Relaxed structures: In2TeSe

The Se and Te atoms of In2TeSe were arranged in different patterns on the sites that they share. All patterns used one cell of 16 atoms with 8 of these sites, and the atoms and the lattice relaxed.

In2TeSe (P-6m2), P-6m2 order with 33% unlike pairs, relaxed in HSE06+D3 (VASP):
{"group": "P-6m2", "cell": {"a": 4.178, "c": 17.527}, "sites": [["In", "2g", 0, 0, 0.0792], ["In", "2h", "1/3", "2/3", 0.4202], ["Se", "2g", 0, 0, 0.3537], ["Te", "2i", "2/3", "1/3", 0.1613]]}

In2TeSe (P-6m2), P-6m2 order with 33% unlike pairs, relaxed in rev-vdW-DF2 (VASP):
{"group": "P-6m2", "cell": {"a": 4.213, "c": 17.098}, "sites": [["In", "2g", 0, 0, 0.0817], ["In", "2h", "1/3", "2/3", 0.4176], ["Se", "2g", 0, 0, 0.3472], ["Te", "2i", "2/3", "1/3", 0.1678]]}

In2TeSe (P-6m2), P-6m2 order with 33% unlike pairs, relaxed in r2SCAN+D3(BJ) (VASP):
{"group": "P-6m2", "cell": {"a": 4.174, "c": 17.305}, "sites": [["In", "2g", 0, 0, 0.0801], ["In", "2h", "1/3", "2/3", 0.4192], ["Se", "2g", 0, 0, 0.351], ["Te", "2i", "2/3", "1/3", 0.1641]]}

In2TeSe (P3m1), P3m1 order with 17% unlike pairs, relaxed in HSE06+D3 (VASP):
{"group": "P3m1", "cell": {"a": 4.176, "c": 35.031}, "sites": [["In", "1a", 0, 0, 0.046], ["In", "1a", 0, 0, 0.4542], ["In", "1a", 0, 0, 0.5336], ["In", "1a", 0, 0, 0.9666], ["In", "1b", "1/3", "2/3", 0.2038], ["In", "1b", "1/3", "2/3", 0.2833], ["In", "1b", "1/3", "2/3", 0.7165], ["In", "1b", "1/3", "2/3", 0.796], ["Se", "1a", 0, 0, 0.1706], ["Se", "1a", 0, 0, 0.8293], ["Se", "1c", "2/3", "1/3", 0.0793], ["Se", "1c", "2/3", "1/3", 0.4209], ["Te", "1a", 0, 0, 0.3243], ["Te", "1a", 0, 0, 0.6755], ["Te", "1c", "2/3", "1/3", 0.5748], ["Te", "1c", "2/3", "1/3", 0.9255]]}

In2TeSe (P3m1), P3m1 order with 17% unlike pairs, relaxed in rev-vdW-DF2 (VASP):
{"group": "P3m1", "cell": {"a": 4.214, "c": 34.218}, "sites": [["In", "1a", 0, 0, 0.0473], ["In", "1a", 0, 0, 0.4529], ["In", "1a", 0, 0, 0.5349], ["In", "1a", 0, 0, 0.9653], ["In", "1b", "1/3", "2/3", 0.2021], ["In", "1b", "1/3", "2/3", 0.2841], ["In", "1b", "1/3", "2/3", 0.7157], ["In", "1b", "1/3", "2/3", 0.7977], ["Se", "1a", 0, 0, 0.1671], ["Se", "1a", 0, 0, 0.8328], ["Se", "1c", "2/3", "1/3", 0.0823], ["Se", "1c", "2/3", "1/3", 0.4178], ["Te", "1a", 0, 0, 0.3269], ["Te", "1a", 0, 0, 0.6727], ["Te", "1c", "2/3", "1/3", 0.578], ["Te", "1c", "2/3", "1/3", 0.9223]]}

In2TeSe (P3m1), P3m1 order with 17% unlike pairs, relaxed in r2SCAN+D3(BJ) (VASP):
{"group": "P3m1", "cell": {"a": 4.175, "c": 34.625}, "sites": [["In", "1a", 0, 0, 0.0469], ["In", "1a", 0, 0, 0.4534], ["In", "1a", 0, 0, 0.5338], ["In", "1a", 0, 0, 0.9665], ["In", "1b", "1/3", "2/3", 0.2028], ["In", "1b", "1/3", "2/3", 0.2832], ["In", "1b", "1/3", "2/3", 0.7166], ["In", "1b", "1/3", "2/3", 0.797], ["Se", "1a", 0, 0, 0.1688], ["Se", "1a", 0, 0, 0.8311], ["Se", "1c", "2/3", "1/3", 0.0809], ["Se", "1c", "2/3", "1/3", 0.4193], ["Te", "1a", 0, 0, 0.325], ["Te", "1a", 0, 0, 0.6746], ["Te", "1c", "2/3", "1/3", 0.5758], ["Te", "1c", "2/3", "1/3", 0.9245]]}

In2TeSe (P3m1), P3m1 order with 0% unlike pairs, relaxed in HSE06+D3 (VASP):
{"group": "P3m1", "cell": {"a": 4.179, "c": 17.509}, "sites": [["In", "1a", 0, 0, 0.0672], ["In", "1a", 0, 0, 0.908], ["In", "1b", "1/3", "2/3", 0.4328], ["In", "1b", "1/3", "2/3", 0.5919], ["Se", "1a", 0, 0, 0.6583], ["Se", "1c", "2/3", "1/3", 0.8417], ["Te", "1a", 0, 0, 0.3507], ["Te", "1c", "2/3", "1/3", 0.1494]]}

In2TeSe (P3m1), P3m1 order with 0% unlike pairs, relaxed in rev-vdW-DF2 (VASP):
{"group": "P3m1", "cell": {"a": 4.214, "c": 17.091}, "sites": [["In", "1a", 0, 0, 0.069], ["In", "1a", 0, 0, 0.9047], ["In", "1b", "1/3", "2/3", 0.4309], ["In", "1b", "1/3", "2/3", 0.5952], ["Se", "1a", 0, 0, 0.6652], ["Se", "1c", "2/3", "1/3", 0.8347], ["Te", "1a", 0, 0, 0.345], ["Te", "1c", "2/3", "1/3", 0.1553]]}

In2TeSe (P3m1), P3m1 order with 0% unlike pairs, relaxed in r2SCAN+D3(BJ) (VASP):
{"group": "P3m1", "cell": {"a": 4.176, "c": 17.287}, "sites": [["In", "1a", 0, 0, 0.0669], ["In", "1a", 0, 0, 0.9058], ["In", "1c", "2/3", "1/3", 0.4331], ["In", "1c", "2/3", "1/3", 0.5941], ["Se", "1a", 0, 0, 0.6622], ["Se", "1b", "1/3", "2/3", 0.8379], ["Te", "1a", 0, 0, 0.3491], ["Te", "1b", "1/3", "2/3", 0.151]]}

In2TeSe (P-6m2), P-6m2 order with 0% unlike pairs, relaxed in HSE06+D3 (VASP):
{"group": "P-6m2", "cell": {"a": 4.179, "c": 35.02}, "sites": [["In", "2g", 0, 0, 0.0399], ["In", "2g", 0, 0, 0.4604], ["In", "2h", "1/3", "2/3", 0.1977], ["In", "2h", "1/3", "2/3", 0.2773], ["Se", "2g", 0, 0, 0.1645], ["Se", "2i", "2/3", "1/3", 0.0731], ["Te", "2g", 0, 0, 0.3183], ["Te", "2i", "2/3", "1/3", 0.4193]]}

In2TeSe (P-6m2), P-6m2 order with 0% unlike pairs, relaxed in rev-vdW-DF2 (VASP):
{"group": "P-6m2", "cell": {"a": 4.214, "c": 34.213}, "sites": [["In", "2g", 0, 0, 0.0412], ["In", "2g", 0, 0, 0.4592], ["In", "2h", "1/3", "2/3", 0.1958], ["In", "2h", "1/3", "2/3", 0.2778], ["Se", "2g", 0, 0, 0.1609], ["Se", "2i", "2/3", "1/3", 0.0762], ["Te", "2g", 0, 0, 0.3208], ["Te", "2i", "2/3", "1/3", 0.416]]}

In2TeSe (P-6m2), P-6m2 order with 0% unlike pairs, relaxed in r2SCAN+D3(BJ) (VASP):
{"group": "P-6m2", "cell": {"a": 4.176, "c": 34.589}, "sites": [["In", "2g", 0, 0, 0.0404], ["In", "2g", 0, 0, 0.4599], ["In", "2h", "1/3", "2/3", 0.1961], ["In", "2h", "1/3", "2/3", 0.2766], ["Se", "2g", 0, 0, 0.1621], ["Se", "2i", "2/3", "1/3", 0.0744], ["Te", "2g", 0, 0, 0.3186], ["Te", "2i", "2/3", "1/3", 0.4179]]}
